Relaxed surfaces of MnFe6Ge2 (P-3m1)

Miller indices refer to the conventional cell with roughly a = 4.1 Å, c = 7.5 Å. A slab's termination, or an adsorbate's site, needn't be the most stable one. Unless it was free, the lattice is the bulk crystal's, which may come from another functional.

A (0001) slab (12 Fe, 4 Ge and 2 Mn atoms, net moment 0.5 μB), relaxed in r2SCAN with the first 6 atoms held:
18
Lattice="4.1066 0 0 -2.0533 3.5564 0 0 0 28.3118" pbc="T T F"
Mn 0 0 12.044
Fe 0 2.371 12.826
Ge 2.053 1.185 13.724
Fe 0 0 14.587
Fe 0 2.371 15.247
Fe 2.053 1.185 16.279
Fe 0 0 7.191
Fe 0 2.371 7.922
Fe 2.053 1.185 8.652
Fe 0 0 9.511
Ge 0 2.371 10.424
Fe 2.053 1.185 11.218
Fe 0 0 17.006
Ge 0 2.371 17.843
Fe 2.053 1.185 18.628
Mn 0 0 19.65
Fe 0 2.371 20.339
Ge 2.053 1.185 21.047

A (0001) slab (12 Fe, 4 Ge and 2 Mn atoms, net moment 1.7 μB), relaxed in r2SCAN with the first 6 atoms held:
18
Lattice="4.1066 0 0 -2.0533 3.5564 0 0 0 28.3362" pbc="T T F"
Fe 0 2.371 12.025
Fe 2.053 1.185 13.058
Fe 0 0 13.749
Ge 0 2.371 14.587
Fe 2.053 1.185 15.463
Mn 0 0 16.27
Ge 0 2.371 7.243
Fe 2.053 1.185 7.793
Mn 0 0 8.632
Fe 0 2.371 9.652
Ge 2.053 1.185 10.464
Fe 0 0 11.317
Fe 0 2.371 17.087
Ge 2.053 1.185 17.891
Fe 0 0 18.824
Fe 0 2.371 19.612
Fe 2.053 1.185 20.419
Fe 0 0 21.122

A (10-12) slab (60 Fe, 20 Ge and 10 Mn atoms), relaxed in r2SCAN:
90
Lattice="4.1066 0 0 0 20.5967 0 0 0 26.8997" pbc="T T F"
Fe 2.053 5.045 7.279
Fe 2.053 15.343 7.279
Fe 0 6.73 7.57
Fe 0 17.028 7.57
Fe 2.053 8.837 7.876
Fe 2.053 19.135 7.876
Ge 0 0.398 8.059
Mn 2.053 2.314 8.066
Ge 0 10.696 8.059
Mn 2.053 12.612 8.066
Ge 0 4.386 8.49
Ge 0 14.685 8.49
Fe 2.053 6.554 8.941
Fe 2.053 16.852 8.941
Fe 0 8.498 9.171
Fe 0 18.796 9.171
Fe 2.053 0.262 9.495
Fe 2.053 10.56 9.495
Fe 0 2.237 9.722
Fe 0 12.535 9.722
Fe 2.053 4.257 10.012
Fe 2.053 14.555 10.012
Fe 0 6.318 10.371
Fe 0 16.616 10.371
Ge 2.053 8.335 10.664
Ge 2.053 18.633 10.664
Mn 0 0.021 10.902
Mn 0 10.319 10.902
Ge 2.053 2.045 11.201
Ge 2.053 12.343 11.201
Fe 0 3.971 11.376
Fe 0 14.269 11.376
Fe 2.053 6.009 11.694
Fe 2.053 16.308 11.694
Fe 0 8.08 12.062
Fe 0 18.378 12.062
Fe 2.053 10.088 12.327
Fe 2.053 20.387 12.327
Fe 0 1.86 12.65
Fe 0 12.158 12.65
Fe 2.053 3.881 12.939
Fe 2.053 14.179 12.939
Ge 0 5.822 13.146
Ge 0 16.121 13.146
Mn 2.053 7.852 13.464
Mn 2.053 18.15 13.464
Ge 0 9.903 13.78
Ge 0 20.201 13.78
Fe 2.053 1.531 13.99
Fe 2.053 11.829 13.99
Fe 0 3.578 14.291
Fe 0 13.876 14.291
Fe 2.053 5.612 14.581
Fe 2.053 15.91 14.581
Fe 0 7.634 14.857
Fe 0 17.932 14.857
Fe 2.053 9.715 15.247
Fe 2.053 20.013 15.247
Fe 0 1.447 15.567
Fe 0 11.745 15.567
Ge 2.053 3.367 15.738
Ge 2.053 13.665 15.738
Mn 0 5.403 16.028
Mn 0 15.701 16.028
Ge 2.053 7.368 16.26
Ge 2.053 17.667 16.26
Fe 0 9.41 16.558
Fe 0 19.708 16.558
Fe 2.053 1.118 16.928
Fe 2.053 11.416 16.928
Fe 0 3.214 17.197
Fe 0 13.512 17.197
Fe 2.053 5.163 17.448
Fe 2.053 15.462 17.448
Fe 0 7.241 17.788
Fe 0 17.539 17.788
Fe 2.053 9.13 17.983
Fe 2.053 19.428 17.983
Ge 0 1.095 18.428
Ge 0 11.393 18.428
Mn 2.053 3 18.766
Mn 2.053 13.298 18.766
Ge 0 4.992 18.872
Ge 0 15.29 18.872
Fe 2.053 6.905 19.05
Fe 2.053 17.204 19.05
Fe 0 8.99 19.365
Fe 0 19.288 19.365
Fe 2.053 0.353 19.639
Fe 2.053 10.651 19.639

A (01-12) slab (60 Fe, 20 Ge and 10 Mn atoms), relaxed in r2SCAN:
90
Lattice="4.1066 0 0 0 20.5967 0 0 0 26.9949" pbc="T T F"
Fe 0 4.793 7.346
Fe 0 15.092 7.346
Fe 2.053 6.168 7.57
Fe 2.053 16.466 7.57
Ge 0 7.494 7.659
Ge 0 17.793 7.659
Fe 2.053 8.79 8.07
Fe 2.053 19.089 8.07
Mn 0 0.058 8.3
Mn 0 10.356 8.3
Fe 2.053 1.37 8.69
Fe 2.053 11.668 8.69
Ge 0 2.737 8.865
Fe 2.053 4.24 8.933
Ge 0 13.036 8.865
Fe 2.053 14.538 8.933
Fe 0 5.615 9.58
Fe 0 15.914 9.58
Fe 2.053 7.12 9.775
Fe 2.053 17.418 9.775
Fe 0 8.474 10.065
Fe 0 18.773 10.065
Ge 2.053 9.917 10.394
Ge 2.053 20.216 10.394
Fe 0 1.043 10.672
Fe 0 11.341 10.672
Mn 2.053 2.467 10.9
Mn 2.053 12.765 10.9
Fe 0 3.826 11.211
Fe 0 14.124 11.211
Ge 2.053 5.26 11.449
Ge 2.053 15.558 11.449
Fe 0 6.763 11.744
Fe 0 17.062 11.744
Fe 2.053 8.067 12.15
Fe 2.053 18.366 12.15
Fe 0 9.598 12.296
Fe 0 19.897 12.296
Fe 2.053 0.639 12.665
Fe 2.053 10.937 12.665
Ge 0 2.065 12.94
Ge 0 12.364 12.94
Fe 2.053 3.514 13.199
Fe 2.053 13.813 13.199
Mn 0 4.917 13.494
Mn 0 15.215 13.494
Fe 2.053 6.3 13.789
Fe 2.053 16.598 13.789
Ge 0 7.756 14.063
Ge 0 18.054 14.063
Fe 2.053 9.207 14.325
Fe 2.053 19.506 14.325
Fe 0 0.228 14.707
Fe 0 10.526 14.707
Fe 2.053 1.764 14.844
Fe 2.053 12.063 14.844
Fe 0 3.087 15.223
Fe 0 13.385 15.223
Ge 2.053 4.566 15.518
Ge 2.053 14.865 15.518
Fe 0 5.974 15.793
Fe 0 16.273 15.793
Mn 2.053 7.357 16.091
Mn 2.053 17.655 16.091
Fe 0 8.794 16.378
Fe 0 19.093 16.378
Ge 2.053 10.214 16.612
Ge 2.053 20.512 16.612
Fe 0 1.374 16.917
Fe 0 11.673 16.917
Fe 2.053 2.719 17.199
Fe 2.053 13.018 17.199
Fe 0 4.194 17.426
Fe 0 14.493 17.426
Fe 2.053 5.582 17.991
Fe 2.053 15.88 17.991
Ge 0 7.072 18.13
Ge 0 17.371 18.13
Fe 2.053 8.4 18.301
Fe 2.053 18.698 18.301
Fe 2.053 1.02 18.823
Mn 0 9.829 18.806
Fe 2.053 11.319 18.823
Mn 0 20.127 18.806
Ge 0 2.332 19.353
Fe 2.053 3.635 19.422
Ge 0 12.631 19.353
Fe 2.053 13.934 19.422
Fe 0 5.009 19.638
Fe 0 15.308 19.638

A (10-11) slab (48 Fe, 16 Ge and 8 Mn atoms), relaxed in r2SCAN with the first 28 atoms held:
72
Lattice="4.1066 0 0 0 16.506 0 0 0 26.7065" pbc="T T F"
Fe 2.053 6.916 11.001
Fe 0 15.169 11.001
Fe 0 4.972 11.386
Fe 2.053 13.225 11.386
Fe 2.053 2.914 11.717
Fe 0 11.167 11.717
Fe 0 0.848 12.044
Fe 2.053 9.101 12.044
Ge 0 7.217 12.458
Ge 2.053 15.47 12.458
Mn 2.053 5.189 12.803
Mn 0 13.442 12.803
Ge 0 3.16 13.148
Ge 2.053 11.413 13.148
Fe 2.053 1.269 13.559
Fe 0 9.522 13.559
Fe 2.053 7.485 13.899
Fe 0 15.738 13.899
Fe 0 5.384 14.21
Fe 2.053 13.637 14.21
Fe 2.053 3.44 14.595
Fe 0 11.693 14.595
Fe 0 1.382 14.926
Fe 2.053 9.635 14.926
Fe 0 7.569 15.253
Fe 2.053 15.822 15.253
Ge 2.053 5.684 15.667
Ge 0 13.937 15.667
Fe 2.053 4.135 7.198
Fe 0 12.388 7.198
Fe 0 2.461 7.496
Fe 2.053 10.714 7.496
Fe 2.053 0.06 7.804
Fe 0 8.313 7.804
Fe 2.053 6.499 8.036
Fe 0 14.752 8.036
Fe 0 4.559 8.47
Fe 2.053 12.812 8.47
Fe 2.053 2.341 8.85
Fe 0 10.594 8.85
Ge 0 0.515 9.227
Ge 2.053 8.768 9.227
Mn 0 6.74 9.609
Mn 2.053 14.993 9.609
Ge 2.053 4.685 9.965
Ge 0 12.938 9.965
Fe 0 2.792 10.348
Fe 2.053 11.045 10.348
Fe 2.053 0.753 10.706
Fe 0 9.006 10.706
Mn 0 3.668 16.011
Mn 2.053 11.921 16.011
Ge 2.053 1.632 16.364
Ge 0 9.885 16.364
Fe 2.053 7.963 16.77
Fe 0 16.216 16.77
Fe 0 5.932 17.137
Fe 2.053 14.185 17.137
Fe 2.053 3.896 17.448
Fe 0 12.149 17.448
Fe 0 1.926 17.764
Fe 2.053 10.179 17.764
Fe 0 8.035 18.192
Fe 2.053 16.288 18.192
Fe 2.053 6.076 18.48
Fe 0 14.329 18.48
Ge 0 4.104 18.84
Ge 2.053 12.357 18.84
Mn 2.053 2.142 19.322
Mn 0 10.395 19.322
Ge 0 0.198 19.464
Ge 2.053 8.451 19.464

A (10-10) slab (36 Fe, 12 Ge and 6 Mn atoms), relaxed in r2SCAN with the first 18 atoms held:
54
Lattice="4.1066 0 0 0 14.8948 0 0 0 23.7637" pbc="T T F"
Fe 0 0.783 10.696
Fe 0 3.204 10.696
Ge 0 5.767 10.696
Fe 0 8.231 10.696
Fe 0 10.652 10.696
Ge 0 13.214 10.696
Ge 2.053 1.682 11.882
Fe 2.053 4.237 11.882
Fe 2.053 6.642 11.882
Ge 2.053 9.129 11.882
Fe 2.053 11.684 11.882
Fe 2.053 14.09 11.882
Mn 0 0.001 13.067
Fe 0 2.545 13.067
Fe 0 4.928 13.067
Mn 0 7.449 13.067
Fe 0 9.992 13.067
Fe 0 12.375 13.067
Ge 2.053 5.717 7.202
Ge 2.053 13.165 7.202
Fe 2.053 0.73 7.271
Fe 2.053 3.227 7.276
Fe 2.053 8.177 7.271
Fe 2.053 10.675 7.276
Ge 0 1.785 8.06
Ge 0 9.232 8.06
Fe 0 6.704 8.223
Fe 0 14.151 8.223
Fe 0 4.286 8.332
Fe 0 11.733 8.332
Fe 2.053 2.485 9.482
Mn 2.053 7.394 9.531
Fe 2.053 9.932 9.482
Mn 2.053 14.841 9.531
Fe 2.053 4.891 9.55
Fe 2.053 12.339 9.55
Fe 2.053 3.51 14.224
Ge 2.053 5.978 14.151
Fe 2.053 10.957 14.224
Ge 2.053 13.425 14.151
Fe 2.053 1.149 14.335
Fe 2.053 8.596 14.335
Fe 0 3.146 15.521
Fe 0 5.557 15.534
Fe 0 10.594 15.521
Fe 0 13.005 15.534
Ge 0 0.758 15.949
Ge 0 8.206 15.949
Fe 2.053 2.121 16.488
Fe 2.053 4.457 16.52
Fe 2.053 9.568 16.488
Fe 2.053 11.904 16.52
Mn 2.053 6.94 16.654
Mn 2.053 14.387 16.654

A (20-23) slab (48 Fe, 16 Ge and 8 Mn atoms, net moment 1.3 μB), relaxed in r2SCAN with the first 27 atoms held:
72
Lattice="4.1066 0 0 2.0533 18.3218 0 0 0 25.8863" pbc="T T F"
Fe 2.053 18.166 11.441
Fe 2.053 1.935 11.481
Fe 4.107 4.019 11.516
Fe 2.053 6.001 11.477
Fe 4.107 8.123 11.539
Ge 4.107 12.123 11.488
Mn 2.053 14.181 11.503
Ge 4.107 16.238 11.518
Fe 2.053 10.189 11.56
Ge 4.107 1.927 12.933
Mn 2.053 3.985 12.949
Fe 2.053 7.969 12.887
Fe 4.107 10.061 12.927
Fe 4.107 14.126 12.922
Ge 4.107 6.041 12.964
Fe 2.053 12.145 12.961
Fe 2.053 16.249 12.985
Fe 4.107 18.314 13.006
Fe 4.107 16.095 14.332
Fe 2.053 1.948 14.407
Fe 4.107 3.93 14.368
Fe 2.053 6.052 14.43
Ge 2.053 10.052 14.379
Mn 4.107 12.11 14.395
Ge 2.053 14.167 14.41
Fe 2.053 18.186 14.372
Fe 4.107 8.118 14.452
Fe 2.053 0.316 7.196
Ge 4.107 5.977 7.217
Fe 4.107 2.019 7.27
Fe 2.053 4.152 7.311
Mn 4.107 16.072 8.399
Ge 2.053 18.17 8.525
Fe 4.107 3.995 8.624
Fe 2.053 6.183 8.554
Fe 4.107 8.109 8.573
Ge 2.053 14.167 8.646
Fe 2.053 2.022 8.66
Fe 2.053 10.238 8.656
Fe 4.107 12.246 8.702
Mn 4.107 6.063 10.036
Fe 4.107 10.056 9.992
Fe 2.053 12.133 10.033
Fe 2.053 16.219 10.04
Fe 4.107 2.019 10.114
Ge 2.053 4.043 10.091
Ge 2.053 8.125 10.077
Fe 4.107 14.206 10.069
Fe 4.107 18.272 10.061
Ge 2.053 3.896 15.806
Fe 4.107 5.944 15.78
Fe 4.107 10.097 15.841
Fe 2.053 12.101 15.84
Ge 4.107 18.202 15.756
Mn 4.107 1.868 15.858
Fe 2.053 7.978 15.853
Fe 4.107 14.21 15.929
Fe 2.053 16.204 15.871
Fe 2.053 5.881 17.243
Fe 2.053 14.088 17.188
Fe 2.053 1.85 17.256
Fe 4.107 3.963 17.321
Ge 4.107 8.162 17.345
Ge 4.107 12.092 17.26
Fe 4.107 16.196 17.335
Mn 2.053 10.105 17.413
Fe 2.053 18.015 17.36
Fe 2.053 3.817 18.599
Fe 4.107 5.927 18.628
Ge 4.107 1.861 18.701
Fe 2.053 7.618 18.67
Mn 2.053 0.057 18.972

A (01-11) slab (48 Fe, 16 Ge and 8 Mn atoms), relaxed in r2SCAN with the first 28 atoms held:
72
Lattice="4.1066 0 0 0 16.506 0 0 0 26.7053" pbc="T T F"
Fe 0 7.91 10.974
Fe 2.053 16.163 10.974
Fe 2.053 4.283 11.393
Fe 0 12.536 11.393
Fe 0 0.791 11.746
Fe 2.053 9.044 11.746
Ge 0 5.605 12.075
Ge 2.053 13.858 12.075
Ge 2.053 2.059 12.454
Ge 0 10.312 12.454
Fe 2.053 6.894 12.773
Fe 0 15.147 12.773
Fe 0 3.36 13.147
Fe 2.053 11.613 13.147
Fe 0 8 13.559
Fe 2.053 16.253 13.559
Mn 2.053 4.599 13.869
Mn 0 12.852 13.869
Fe 0 1.189 14.183
Fe 2.053 9.442 14.183
Fe 0 5.815 14.602
Fe 2.053 14.068 14.602
Fe 2.053 2.324 14.955
Fe 0 10.577 14.955
Ge 2.053 7.137 15.284
Ge 0 15.39 15.284
Ge 0 3.592 15.664
Ge 2.053 11.845 15.664
Mn 2.053 1.441 7.337
Fe 0 5.12 7.294
Mn 0 9.694 7.337
Fe 2.053 13.373 7.294
Fe 2.053 6.535 7.788
Fe 0 14.788 7.788
Fe 0 2.848 8.244
Fe 2.053 11.101 8.244
Ge 2.053 4.084 8.64
Fe 0 7.456 8.623
Ge 0 12.337 8.64
Fe 2.053 15.709 8.623
Ge 0 0.561 9.183
Ge 2.053 8.814 9.183
Fe 0 5.321 9.598
Fe 2.053 13.574 9.598
Fe 2.053 1.816 9.915
Fe 0 10.069 9.915
Fe 2.053 6.488 10.343
Fe 0 14.741 10.343
Mn 0 3.054 10.666
Mn 2.053 11.307 10.666
Fe 2.053 0.18 15.993
Fe 0 8.433 15.993
Fe 2.053 4.86 16.363
Fe 0 13.113 16.363
Fe 0 1.302 16.707
Fe 2.053 9.555 16.707
Mn 0 6.157 17.038
Mn 2.053 14.41 17.038
Fe 2.053 2.694 17.519
Fe 0 10.947 17.519
Fe 2.053 7.398 17.879
Fe 0 15.651 17.879
Fe 0 3.934 18.202
Fe 2.053 12.187 18.202
Ge 2.053 0.335 18.593
Ge 0 8.588 18.593
Ge 2.053 5.06 18.875
Ge 0 13.313 18.875
Fe 0 1.621 19.014
Fe 2.053 9.874 19.014
Fe 0 6.259 19.428
Fe 2.053 14.512 19.428

A (20-21) slab (36 Fe, 12 Ge and 6 Mn atoms, net moment 0.5 μB), relaxed in r2SCAN with the first 21 atoms held:
54
Lattice="4.1066 0 0 2.0533 15.3135 0 0 0 24.9943" pbc="T T F"
Fe 4.107 10.814 10.599
Mn 2.053 6.419 10.769
Fe 4.107 2.016 10.936
Fe 4.107 13.154 11.158
Fe 2.053 8.893 11.359
Ge 4.107 4.508 11.531
Ge 2.053 0.259 11.735
Fe 2.053 11.211 11.913
Fe 4.107 6.904 12.103
Fe 2.053 2.744 12.329
Mn 2.053 13.663 12.498
Fe 4.107 9.259 12.666
Fe 2.053 5.084 12.887
Fe 4.107 0.824 13.089
Ge 4.107 11.751 13.261
Ge 2.053 7.503 13.465
Fe 4.107 3.141 13.642
Fe 4.107 14.148 13.833
Fe 2.053 9.988 14.058
Mn 4.107 5.593 14.228
Fe 2.053 1.19 14.395
Fe 2.053 11.45 7.25
Fe 2.053 13.851 7.619
Fe 4.107 9.905 7.902
Ge 2.053 5.29 8.168
Ge 4.107 1.004 8.296
Fe 4.107 12.165 8.403
Fe 2.053 7.758 8.627
Fe 4.107 3.54 8.858
Mn 4.107 14.607 8.989
Fe 4.107 5.936 9.335
Fe 2.053 10.1 9.251
Fe 2.053 1.761 9.537
Ge 2.053 12.569 9.869
Ge 4.107 8.346 9.959
Fe 2.053 3.994 10.209
Fe 2.053 14.975 10.393
Fe 2.053 12.355 14.599
Ge 2.053 3.709 14.931
Fe 4.107 8.049 14.855
Ge 2.053 14.754 15.147
Fe 4.107 10.321 15.459
Fe 2.053 6.138 15.551
Fe 4.107 1.881 15.731
Fe 2.053 8.518 16.12
Mn 4.107 12.778 16.084
Fe 4.107 4.102 16.465
Fe 2.053 0.006 16.628
Ge 2.053 11.077 16.694
Ge 4.107 6.605 16.895
Fe 2.053 2.407 17.131
Fe 2.053 13.577 17.326
Fe 4.107 0.667 17.778
Mn 2.053 5.061 17.823
